Relaxed structures: I41/amd Sn(110) on Pm-3m ErMg(110)

6 cells of Sn(110) on 4 of ErMg(110), with [001] along [1-11]; the film is strained by +3.1% and −2.2% in the plane and +0.0% along its normal. The learned potential PET-MAD placed the film on the substrate, for up to three pairs of terminations. DFT then relaxed up to 6 Å on each side of the interface, with the rest of the substrate held and the rest of the film rigid, and the same atoms of each slab alone.

The interface (Er20Mg20Sn36), relaxed in r2SCAN+rVV10:
76
Lattice="3.7485 5.3012 0 -11.2456 5.3012 0 0 0 38.4" pbc="T T F"
Mg -1.876 2.641 7.524
Mg -9.373 7.942 7.524
Mg -5.624 7.942 7.524
Mg -1.876 7.942 7.524
Er -7.498 5.29 7.678
Er -3.749 5.29 7.678
Er -0.001 5.29 7.678
Er -7.498 10.592 7.678
Er -3.753 2.649 10.213
Er -0.005 2.649 10.213
Er -7.502 7.95 10.213
Er -3.753 7.95 10.213
Mg -9.371 5.301 10.297
Mg -5.623 5.301 10.297
Mg -1.874 5.301 10.297
Mg 1.874 5.301 10.297
Er 0 0 12.947
Mg -5.623 2.651 12.947
Mg -1.874 2.651 12.947
Mg 1.874 2.651 12.947
Er -7.497 5.301 12.947
Er -3.749 5.301 12.947
Er 0 5.301 12.947
Mg -5.623 7.952 12.947
Mg -9.334 5.333 15.471
Mg 1.881 5.317 15.489
Er -7.492 7.963 15.536
Er 0.001 2.7 15.579
Er -3.771 7.947 15.601
Er -3.725 2.686 15.658
Mg -5.645 5.31 15.666
Mg -1.879 5.338 15.796
Er -11.168 5.364 17.962
Mg -9.291 8.037 18.143
Er -7.687 5.219 18.226
Mg -5.831 7.838 18.191
Er 0.344 5.551 18.252
Mg -2.07 7.746 18.324
Mg -1.45 2.884 18.387
Er -3.958 5.085 18.491
Sn -3.525 2.438 20.453
Sn -10.185 6.615 20.53
Sn -4.12 8.429 20.489
Sn 2.591 4.443 20.607
Sn -1.674 5.277 20.566
Sn -6.039 6.098 20.677
Sn 0.032 3.525 22.274
Sn -4.439 4.398 22.449
Sn -7.081 8.071 22.568
Sn -2.02 1.099 22.725
Sn -8.872 5.151 22.659
Sn -2.696 7.142 22.712
Sn 1.904 2.813 24.614
Sn -2.292 3.821 24.619
Sn -6.692 4.664 24.649
Sn 0.125 0.252 24.693
Sn -0.565 6.326 24.658
Sn -5.025 7.198 24.668
Sn -1.12 1.998 26.746
Sn -5.493 2.881 26.746
Sn 0.754 4.649 26.746
Sn -3.619 5.532 26.746
Sn -7.992 6.416 26.746
Sn -6.118 9.066 26.746
Sn 1.056 1.542 28.823
Sn -3.317 2.426 28.823
Sn 2.931 4.193 28.823
Sn -1.443 5.076 28.823
Sn -5.816 5.96 28.823
Sn -3.942 8.611 28.823
Sn -0.157 3.332 30.852
Sn -4.53 4.216 30.852
Sn -8.904 5.099 30.852
Sn 1.717 5.983 30.852
Sn -2.656 6.866 30.852
Sn -7.029 7.75 30.852

The strained slab of I41/amd Sn(110) alone (Sn36), relaxed in r2SCAN+rVV10:
36
Lattice="3.7485 5.3012 0 -11.2456 5.3012 0 0 0 24" pbc="T T F"
Sn 0.554 1.382 6.837
Sn -3.821 2.263 6.84
Sn 2.428 4.032 6.839
Sn -1.947 4.914 6.839
Sn -6.32 5.8 6.837
Sn -4.448 8.447 6.841
Sn -1.933 1.007 8.753
Sn -0.059 3.658 8.753
Sn -4.436 4.54 8.752
Sn -8.808 5.423 8.752
Sn -2.561 7.19 8.755
Sn -6.936 8.073 8.755
Sn 0.014 0.068 10.927
Sn 1.885 2.717 10.928
Sn -2.49 3.599 10.927
Sn -6.861 4.484 10.926
Sn -0.614 6.249 10.927
Sn -4.987 7.134 10.927
Sn -0.88 2.094 13.014
Sn -5.253 2.978 13.014
Sn 0.995 4.745 13.014
Sn -3.379 5.628 13.014
Sn -7.752 6.512 13.014
Sn -5.878 9.162 13.014
Sn -3.076 2.522 15.091
Sn -1.202 5.172 15.091
Sn -5.575 6.056 15.091
Sn -9.949 6.939 15.091
Sn -3.701 8.707 15.091
Sn -8.074 9.59 15.091
Sn 0.083 3.428 17.121
Sn -4.29 4.312 17.121
Sn -8.663 5.195 17.121
Sn 1.958 6.079 17.121
Sn -2.416 6.962 17.121
Sn -6.789 7.846 17.121
